Relaxed structures: amorphous Hf71La17Al12 oxynitride with 40% N

A learned potential made each cell by melting and quenching, and DFT then relaxed it at 0 K.

A cell of the glass, with its volume free (Al5Hf27La7N24O36), relaxed in r2SCAN+rVV10:
99
Lattice="11.0403 0 0 0 11.0403 0 0 0 11.0403" pbc="T T T"
O 0.696 0.907 0.095
O 2.394 3.209 0.224
Hf 4.562 5.716 0.17
N 7.346 0.134 0.257
Al 6.344 1.664 0.484
La 9.412 2.13 0.49
Hf 1.945 8.292 0.642
O 5.94 7.037 0.671
Al 7.585 6.467 0.803
O 8.567 7.923 0.754
La 5.292 9.571 0.841
O 4.892 3.805 0.872
La 0.813 4.889 1.274
O 0.016 8.891 1.276
N 2.826 9.919 1.332
Hf 8.735 9.902 1.434
Hf 3.65 2.153 1.517
Hf 1.074 10.974 1.859
O 9.973 0.373 2.132
N 6.966 2.418 2.074
O 9.975 3.641 2.08
O 7.575 5.348 2.165
O 1.734 7.09 2.301
O 4.822 0.501 2.542
O 4.312 5.729 2.49
N 6.931 9.739 2.515
O 10.198 6.254 2.63
N 2.024 1.486 2.717
Hf 5.867 4.206 2.696
Al 9.116 4.9 2.921
Hf 0.04 7.939 3.232
Hf 6.688 0.763 3.268
O 4.208 3.086 3.308
O 9.387 9.023 3.268
O 1.498 4.632 3.637
O 1.023 9.87 3.685
Hf 2.956 6.147 3.924
La 3.473 10.502 4.17
Hf 2.127 2.787 4.3
O 6.433 7.186 4.302
Hf 7.638 8.916 4.295
La 10.314 0.358 4.735
O 6.266 4.386 4.683
O 8.953 4.78 4.661
N 8.067 10.916 4.685
O 0.969 7.019 4.812
N 3.442 7.993 4.828
O 6.068 1.52 5.053
Al 5.186 7.817 5.343
N 3.352 1.653 5.542
N 8.783 7.533 5.549
N 0.633 2.253 5.554
Hf 4.833 3.135 5.581
N 3.494 4.833 5.597
O 5.752 9.537 5.558
La 11.009 5.005 5.697
Hf 7.492 5.875 5.664
Hf 1.76 8.271 6.238
O 0.022 9.576 6.309
Hf 7.264 0.546 6.417
O 8.76 1.793 6.646
O 2.57 10.184 6.584
Hf 1.918 1.08 6.9
N 5.713 6.978 6.944
Hf 9.644 8.394 7.077
O 0.236 7.048 7.391
O 8.374 10.033 7.436
Hf 4.07 5.576 7.513
N 5.356 3.316 7.56
N 8.067 5.381 7.62
N 2.979 7.38 7.631
Al 9.906 2.443 7.788
O 10.824 4.033 7.803
La 4.574 9.334 7.81
N 6.027 0.299 8.197
N 0.223 1.367 8.339
N 2.876 1.636 8.624
Hf 6.877 4.021 8.735
O 2.386 4.772 8.679
Hf 6.827 6.967 8.725
O 8.889 7.657 8.885
Hf 4.872 1.766 8.957
O 8.789 3.099 9.085
Hf 1.636 6.758 9.083
Hf 9.694 5.056 9.223
N 5.434 5.508 9.286
Hf 7.533 10.315 9.342
Hf 1.524 3.019 9.425
N 6.213 8.814 9.487
Hf 0.318 10.794 9.603
N 1.05 8.806 9.729
O 6.442 2.634 10.083
N 9.561 10.175 10.233
N 11.006 6.255 10.315
O 7.99 5.512 10.38
Hf 10.118 8.092 10.448
O 10.862 3.659 10.453
N 2.952 6.793 10.739
O 4.657 1.146 11.037

A cell of the glass, with its volume free (Al5Hf29La6N25O37), relaxed in r2SCAN+rVV10:
102
Lattice="11.042 0 0 0 11.042 0 0 0 11.042" pbc="T T T"
O 0.432 1.305 0.048
N 8.49 3.867 0.299
Hf 10.024 10.653 0.335
Al 1.904 0.016 0.431
N 6.084 0.273 0.356
Hf 7.798 8.026 0.392
O 3.457 6.408 0.838
Hf 0.954 8.062 0.847
Hf 9.817 5.503 0.86
O 9.93 7.57 0.917
Hf 4.451 10.085 0.951
O 9.162 1.342 1.242
O 8.44 9.787 1.242
N 3.297 0.788 1.409
N 0.601 10.162 1.421
O 0.741 5.926 1.543
Hf 2.427 4.672 1.735
Hf 5.098 7.264 1.692
Hf 7.483 0.457 1.944
La 6.858 4.247 1.963
N 7.117 6.839 1.978
N 4.188 3.694 2.535
N 4.288 8.927 2.577
O 9.474 4.891 2.74
O 1.505 3.097 2.822
O 6.813 2.185 2.903
N 1.4 8.242 2.929
Hf 3.193 1.878 3.075
Al 0.825 10.013 3.24
O 2.576 5.729 3.663
O 4.931 6.717 3.673
La 10.46 3.051 3.888
O 1.948 0.235 4.046
La 10.516 7.028 3.976
Hf 3.097 7.858 3.997
N 7.461 10.96 3.969
O 8.624 8.277 4.065
Hf 4.372 4.805 4.281
O 6.405 4.795 4.32
Hf 7.03 7.106 4.326
Al 6.359 1.314 4.429
N 10.594 10.182 4.537
N 4.546 1.119 4.622
Al 3.32 10.991 5.169
O 0.004 4.894 5.254
Hf 8.59 9.956 5.299
O 3.439 9.283 5.429
O 8.261 6.05 5.546
O 1.283 7.393 5.585
Hf 1.922 5.499 5.701
O 0.733 2.346 5.782
N 3.421 3.894 5.848
N 6.499 8.286 5.879
Hf 0.498 0.234 5.986
Hf 7.369 4.24 5.97
N 6.628 2.195 6.068
O 9.106 3.243 6.092
N 3.919 6.484 6.067
N 9.738 0.573 6.715
N 2.778 0.73 6.815
Hf 4.696 8.319 6.807
O 9.57 8.605 7.006
Hf 4.969 1.369 7.123
Hf 2.208 2.72 7.136
Hf 10.509 4.144 7.338
Hf 8.114 1.612 7.438
N 7.612 10.616 7.491
N 1.454 5.065 7.603
Hf 4.48 5.149 7.603
N 6.552 4.853 7.706
La 7.78 7.273 7.735
O 0.78 10.114 7.673
La 0.548 7.644 7.877
O 9.826 5.826 8.013
N 4.777 10.399 8.072
O 4.07 2.91 8.186
O 2.898 8.354 8.207
Hf 9.581 10.186 8.305
O 5.278 7.243 8.432
Hf 2.716 10.357 8.527
N 0.705 2.905 8.681
O 8.873 3.217 8.707
O 6.349 1.546 8.775
O 3.546 5.595 9.299
Hf 6.481 10.536 9.265
O 7.958 9.082 9.569
O 9.184 0.705 9.662
Hf 7.468 4.558 9.671
Hf 1.604 4.961 9.672
O 2.598 0.891 9.835
Hf 3.761 7.55 9.95
O 10.677 9.377 9.945
Al 1.547 2.261 10.145
O 1.405 6.956 10.107
O 8.158 6.347 10.252
Hf 9.76 2.562 10.49
La 4.635 2.324 10.712
O 10.896 4.337 10.686
O 5.877 4.275 10.766
N 2.772 9.43 10.751
N 2.485 3.593 10.983
N 5.52 8.369 11.015

A cell of the glass, with its volume free (Al4Hf27La7N23O36), relaxed in r2SCAN+rVV10:
97
Lattice="10.9545 0 0 0 10.9545 0 0 0 10.9545" pbc="T T T"
La 4.798 6.809 0.045
N 0.024 1.671 0.109
Hf 6.958 9.599 0.167
N 10.497 4.758 0.27
N 10.638 7.621 0.341
Hf 8.445 4.432 0.419
Hf 8.945 1.299 0.639
O 6.447 5.082 0.646
Hf 6.104 2.253 0.938
O 5.316 9.012 1.244
O 7.086 0.449 1.274
O 2.713 7.751 1.309
O 1.021 10.001 1.338
N 4.478 0.786 1.495
Hf 9.973 9.274 1.528
O 2.137 2.633 1.662
N 1.638 5.114 1.729
Hf 10.703 6.103 1.825
N 8.285 2.924 1.904
Hf 3.532 9.933 1.872
Hf 0.779 1.038 1.974
O 7.986 8.825 2
O 9.857 0.246 2.341
N 8.635 5.639 2.335
Al 2.701 6.363 2.393
N 5.386 3.243 2.613
O 4.469 6.178 2.643
Hf 6.415 4.998 2.696
Hf 3.758 2.072 2.95
Al 1.262 3.865 3.054
N 10.457 7.868 3.069
O 2.405 0.375 3.232
O 0.042 2.539 3.169
Hf 8.463 7.484 3.51
La 6.528 10.452 3.539
Hf 9.217 3.754 3.642
O 4.321 9.159 3.654
O 0.005 5.027 3.863
O 6.5 6.881 3.853
Al 4.787 7.49 3.892
O 2.245 6.673 4.048
O 2.543 3.597 4.246
O 7.72 1.227 4.429
O 4.856 1.286 4.533
N 7.418 4.336 4.5
O 8.193 9.252 4.694
Hf 0.322 7.158 4.882
Hf 6.376 2.611 5.122
O 9.26 6.749 5.313
Hf 3.305 5.207 5.375
La 9.711 0.561 5.521
O 9.733 2.939 5.501
N 4.555 6.872 5.584
N 5.025 4.191 5.672
Hf 6.453 5.704 5.827
La 3.241 0.156 5.905
N 10.908 8.912 5.914
O 5.655 10.013 6.326
Hf 8.782 8.468 6.529
O 1.476 6.57 6.595
La 0.583 3.513 6.729
O 0.995 1.168 6.894
N 6.948 7.515 6.922
N 6.964 2.194 7.11
O 2.821 4.373 7.13
Hf 4.842 8.157 7.109
N 3.043 9.25 7.245
Hf 1.202 8.596 7.512
N 8.618 10.393 7.531
Hf 6.61 0.209 7.631
O 4.483 1.193 7.638
O 6.847 4.868 7.672
La 4.852 3.508 8.134
O 10.042 2.435 8.276
Hf 8.232 3.293 8.429
Hf 2.59 5.889 8.538
N 9.347 7.763 8.509
N 4.546 6.715 8.614
Hf 7.456 6.668 8.719
O 0.769 4.76 8.884
Hf 0.413 1.171 9.049
O 0.378 9.986 9.049
Al 9.468 9.581 9.055
N 1.405 7.382 9.205
N 8.7 5.153 9.349
O 2.028 2.245 9.378
O 6.106 10.525 9.486
Hf 10.489 6.261 9.623
La 3.87 0.663 9.812
O 3.055 4.897 10.219
O 5.021 2.587 10.278
N 7.851 2.569 10.276
O 6.863 7.742 10.297
N 8.988 10.177 10.72
Hf 1.496 8.587 10.806
O 3.144 9.732 10.766
Hf 1.399 3.819 10.905

A cell of the glass, with its volume free (Al5Hf29La6N25O37), relaxed in r2SCAN+rVV10:
102
Lattice="11.1574 0 0 0 11.1574 0 0 0 11.1574" pbc="T T T"
Hf 6.883 4.681 0.035
N 0.003 7.494 0.618
O 4.866 4.368 0.691
N 4.241 8.469 0.671
O 6.726 6.613 0.865
N 9.388 1.371 0.986
Hf 10.846 9.432 1.047
Hf 1.059 5.832 1.177
Hf 10.004 3.277 1.449
N 6.044 0.735 1.52
Hf 4.444 10.519 1.494
N 8.181 4.18 1.57
N 2.894 0.8 1.746
Hf 8.003 11.152 1.691
La 8.763 6.847 1.854
N 8.854 9.276 2.029
O 0.759 3.996 2.097
La 4.472 2.678 2.175
Al 3.503 7.803 2.219
N 1.952 6.84 2.909
O 3.041 9.43 2.929
N 0.156 9.895 3.059
Hf 1.723 11.143 3.341
Hf 7.834 3.84 3.649
N 4.585 7.34 3.611
N 9.88 3.283 3.666
O 3.046 4.007 3.665
N 8.294 0.329 3.762
N 7.743 5.834 3.83
O 10.192 7.51 3.822
N 6.087 2.694 3.932
Hf 1.015 3.555 4.034
Hf 9.238 9.503 4.025
O 5.022 10.671 4.005
Hf 0.905 8.206 4.185
N 0.901 1.56 4.396
Hf 3.102 5.909 4.421
Hf 9.973 1.376 4.636
Hf 6.253 6.906 4.679
Hf 6.405 0.693 4.758
O 7.852 8.376 4.972
Hf 3.902 9.239 4.965
O 1.899 9.935 5.041
O 4.869 5.52 5.512
N 1.264 4.984 5.591
O 10.095 10.578 5.647
La 9.276 6.182 5.714
Hf 5.449 3.539 5.758
O 2.631 7.471 5.756
O 7.411 4.025 5.88
O 5.386 8.328 5.971
O 0.089 7.943 6.091
O 5.479 1.622 6.301
O 7.241 10.719 6.335
N 9.416 2.009 6.478
O 3.313 3.011 6.48
O 3.801 10.245 6.735
O 7.211 6.728 6.792
Al 2.07 4.092 7.004
Hf 7.104 8.769 7.052
Hf 9.023 0.059 7.323
Hf 1.011 6.673 7.327
La 1.269 10.081 7.367
Al 10.788 2.169 7.679
La 4.723 6.685 7.686
O 10.413 5.689 7.814
O 5.345 3.807 7.928
Hf 4.13 2.056 8.095
O 0.974 3.255 8.105
O 2.641 5.423 8.092
La 7.743 3.319 8.248
O 8.714 9.316 8.174
N 10.898 0.425 8.27
O 2.738 0.542 8.634
O 5.554 0.71 8.575
N 5.862 8.653 8.7
Hf 4.382 10.128 8.666
O 3.023 8.588 8.76
N 0.507 7.664 9.002
O 8.225 0.798 9.162
O 9.948 2.818 9.169
O 8.201 5.077 9.733
O 3.342 2.887 9.829
Al 0.306 3.509 9.818
O 5.325 6.067 9.845
Hf 10.069 6.387 9.764
Al 8.418 9.305 9.954
Hf 10.071 0.923 10.191
Hf 3.796 4.825 10.249
O 6.616 2.799 10.382
O 8.612 7.62 10.367
Hf 1.929 8.14 10.394
Hf 6.286 0.737 10.488
O 9.78 10.152 10.624
O 0.691 2.027 10.738
N 4.308 11.077 10.666
Hf 2.355 0.685 10.779
Hf 5.954 8.025 10.822
N 10.84 4.79 10.962
N 2.505 6.144 11.043
N 7.014 9.933 10.989
N 1.355 10.075 11.061

A cell of the glass, with its volume free (Al5Hf27La7N24O36), relaxed in r2SCAN+rVV10:
99
Lattice="10.9175 0 0 0 10.9175 0 0 0 10.9175" pbc="T T T"
Hf 2.105 7.036 0.006
Hf 7.481 8.498 0.142
Hf 9.78 6.419 0.197
La 8.628 0.824 0.516
O 7.728 6.112 0.456
N 5.345 1.398 0.562
O 7.842 3.225 0.82
N 5.038 4.381 0.828
N 2.33 3.24 1.008
Hf 1.007 9.846 0.975
O 10.533 4.903 1.128
O 0.374 7.748 1.132
O 5.829 7.52 1.204
O 7.089 10.013 1.492
N 10.822 1.986 1.724
O 2.837 6.191 1.693
N 8.807 7.851 1.767
N 2.348 0.26 1.9
Hf 9.5 3.542 2.134
Hf 4.425 0.635 2.21
Hf 3.542 4.394 2.317
O 10.26 10.14 2.326
Hf 1.735 2.142 2.702
Hf 7.304 6.928 2.761
N 8.389 1.842 2.927
La 3.879 7.969 2.874
La 6.431 3.189 3.03
Hf 10.388 8.166 3.101
O 1.49 8.86 3.116
N 3.946 2.273 3.214
Al 6.908 9.931 3.249
O 7.973 5.094 3.372
O 5.971 0.591 3.599
Hf 9.791 0.691 3.706
Al 2.032 10.441 3.667
N 6.104 8.341 3.784
O 4.699 5.065 3.859
O 10.15 3.924 4.01
O 2.002 4.004 4.071
N 3.715 10.191 4.283
N 1.158 0.994 4.449
O 0.003 6.637 4.407
O 8.619 7.534 4.447
N 8.159 10.46 4.516
O 3.246 7.127 4.929
Al 7.069 0.946 5.054
Hf 9.299 5.522 5.075
O 10.649 9.51 5.089
Hf 4.12 1.054 5.333
O 6.962 2.687 5.323
Hf 0.48 3.151 5.417
Hf 3.337 5.069 5.444
O 9.839 1.638 5.547
La 5.11 8.635 5.948
Hf 8.749 9.035 5.894
La 1.256 7.778 6.079
N 3.652 3.049 6.218
Hf 0.46 0.249 6.444
N 5.803 0.411 6.359
N 10.384 4.513 6.568
O 7.781 5.577 6.58
O 2.871 0.388 6.928
O 4.739 5.796 6.864
N 2.046 5.729 7.104
O 7.157 8.955 7.138
N 0.716 2.078 7.242
La 5.905 3.71 7.151
O 9.632 7.645 7.215
O 9.38 10.686 7.368
O 3.422 8.225 7.716
La 9.193 2.603 7.84
N 0.908 9.603 7.839
Hf 2.667 2.277 7.852
Al 3.532 6.454 7.999
Hf 6.633 10.838 8.241
Hf 0.521 5.048 8.321
Hf 8.134 6.601 8.268
Hf 2.706 9.824 8.784
N 7.129 1.815 8.866
Hf 10.061 9.584 8.95
N 4.397 2.78 9.143
O 9.411 5.345 9.137
O 4.809 10.586 9.057
N 1.579 3.584 9.28
O 6.575 4.776 9.251
O 6.578 7.517 9.402
O 2.529 0.893 9.683
O 0.633 6.543 9.714
N 3.686 6.087 9.794
O 9.158 7.946 9.823
O 7.935 10.099 9.76
O 9.954 2.411 9.933
Al 4.313 1.105 10.013
Hf 3.314 4.056 10.298
Hf 6.353 3.006 10.419
N 10.832 10.769 10.438
Hf 0.813 2.037 10.647
Hf 5.726 6.061 10.632
N 2.505 8.966 10.67

A cell of the glass, with its volume free (Al4Hf29La7N25O37), relaxed in r2SCAN+rVV10:
102
Lattice="11.2551 0 0 0 11.2551 0 0 0 11.2551" pbc="T T T"
Hf 8.397 10.177 0.491
N 4.242 7.184 0.576
La 2.615 1.514 0.709
N 6.962 0.393 1.019
N 0.679 0.146 1.121
N 9.772 8.697 1.084
O 1.174 3.622 1.223
Al 10.358 1.034 1.295
N 1.436 8.369 1.251
Hf 4.796 5.344 1.427
O 10.42 6.29 1.493
N 6.978 8.741 1.47
Hf 8.464 7.16 1.685
O 3.851 3.577 1.802
O 8.309 4.974 1.842
Hf 5.517 10.411 1.897
Hf 10.406 4.371 2.046
Hf 0.124 9.685 2.147
O 4.199 0.688 2.202
O 9.624 2.392 2.161
Hf 3.041 7.674 2.166
O 9.441 11.063 2.25
O 6.57 2.684 2.424
Al 2.197 4.079 2.613
Hf 7.857 1.004 2.827
O 3.046 5.706 2.845
O 4.192 9.14 2.867
N 5.9 5.919 3.035
Hf 4.696 2.272 3.439
Hf 7.154 4.268 3.502
O 0.672 4.612 3.465
N 6.673 10.773 3.626
O 2.667 2.698 3.669
O 8.611 7.291 3.757
O 0.763 9.696 4.076
La 6.381 8.224 4.188
N 9.065 4.314 4.446
N 5.523 3.818 4.733
O 7.679 1.856 4.754
Hf 4.241 5.479 4.767
La 3.322 9.864 5.01
O 10.038 0.468 5.064
N 4.083 7.487 5.121
N 4.43 1.07 5.17
Al 0.819 4.573 5.245
Hf 9.7 2.426 5.334
Hf 9.305 6.13 5.289
Hf 6.305 0.243 5.491
Hf 2.457 1.977 5.606
N 0.464 2.787 5.665
O 2.587 4.543 5.703
Hf 0.1 10.52 5.893
N 11.166 5.947 6.015
N 5.718 9.582 6.067
N 1.893 0.099 6.176
O 7.829 6.139 6.616
O 4.775 5.519 6.813
O 11.249 8.646 6.834
La 6.633 3.93 7.044
O 7.487 0.189 7.128
Hf 4.277 7.527 7.213
O 9.538 2.719 7.272
N 2.573 2.317 7.628
O 8.33 8.634 7.606
O 3.311 9.372 7.619
Hf 0.476 2.52 7.829
Hf 3.093 4.494 7.888
Hf 0.522 6.438 7.892
Hf 6.608 9.676 7.948
Hf 3.201 0.174 8.071
N 2.605 6.653 8.054
N 10.814 11.149 8.095
N 0.829 4.436 8.312
Hf 10.174 9.107 8.379
O 4.892 3.637 8.457
O 5.16 11.213 8.53
La 8.782 1.062 8.736
Hf 7.951 6.788 8.685
N 5.859 7.827 8.796
O 7.738 4.83 8.873
N 10.016 7.058 9.111
O 7.01 2.081 9.766
O 0.542 2.154 9.88
N 7.528 10.187 9.877
N 2.424 11.105 9.854
La 2.68 8.584 10.027
N 0.316 9.144 9.969
O 2.952 4.051 10.111
Hf 0.426 11.202 10.087
Al 4.619 3.445 10.153
Hf 5.944 0.471 10.369
Hf 0.905 4.224 10.44
O 1.161 6.227 10.46
O 4.502 1.812 10.713
O 7.641 6.822 10.893
Hf 5.961 8.111 10.94
O 9.686 0.552 10.962
La 7.923 3.931 10.954
O 5.65 4.493 11.117
Hf 10.98 7.471 11.069
O 10.254 4.133 11.226
O 4.913 9.934 11.172
